Relaxed surfaces of CsFeAlH6 (P312)

Miller indices refer to the conventional cell with roughly a = 4.4 Å, c = 7.0 Å. A slab's termination, or an adsorbate's site, needn't be the most stable one. Unless it was free, the lattice is the bulk crystal's, which may come from another functional.

A (0001) slab (4 Al, 4 Cs, 4 Fe and 24 H atoms), relaxed in r2SCAN+rVV10:
36
Lattice="4.2915 0 0 0 7.4332 0 0 0 29.416" pbc="T T F"
Cs 4.153 0.319 8.553
H 1.444 5.16 10.287
H 1.733 7.407 10.344
H 3.379 6.065 10.363
H 3.618 3.381 10.548
H 1.281 2.499 10.564
H 3.862 1.199 10.858
Al 4.288 4.901 11.345
Fe 2.128 6.19 11.316
Al 2.195 1.273 11.534
Fe 0.064 2.457 11.594
H 0.841 6.235 12.23
H 2.686 5.066 12.261
H 2.725 7.2 12.381
H 0.577 3.657 12.48
H 3.146 2.376 12.597
H 0.837 1.56 12.655
Cs 2.16 3.677 14.734
Cs 4.277 7.394 14.682
H 1.309 5.277 16.761
H 3.291 6.093 16.819
H 1.568 7.374 16.936
H 3.712 3.483 17.035
H 3.751 1.349 17.155
H 1.305 2.518 17.186
Fe 2.081 6.173 17.822
Al 4.242 4.99 17.882
Al 2.149 1.184 18.071
Fe 0.018 2.473 18.1
H 2.575 4.916 18.558
H 0.865 6.215 18.852
H 2.819 7.098 18.868
H 0.701 1.443 19.129
H 3.059 2.348 19.053
H 0.413 3.69 19.072
Cs 2.284 4.035 20.863

A (0001) slab (2 Al, 2 Cs, 2 Fe and 12 H atoms), relaxed in r2SCAN+rVV10 with the first 6 atoms held:
18
Lattice="4.2915 0 0 -2.1458 3.7166 0 0 0 27.1324" pbc="T T F"
Cs 0 0 12.424
H -0.646 1.413 14.708
H 1.245 2.45 14.708
H -0.599 3.57 14.708
Al 2.146 1.239 15.683
Fe 0 2.478 15.683
H -0.585 1.433 8.321
H 1.197 2.493 8.321
H -0.612 3.507 8.321
Al 2.146 1.239 9.164
Fe 0 2.478 9.348
H 0.764 1.502 10.318
H -1.227 2.304 10.318
H 0.463 3.627 10.318
H 0.654 1.413 16.663
H -1.249 2.444 16.663
H 0.595 3.577 16.663
Cs 0 0 18.848
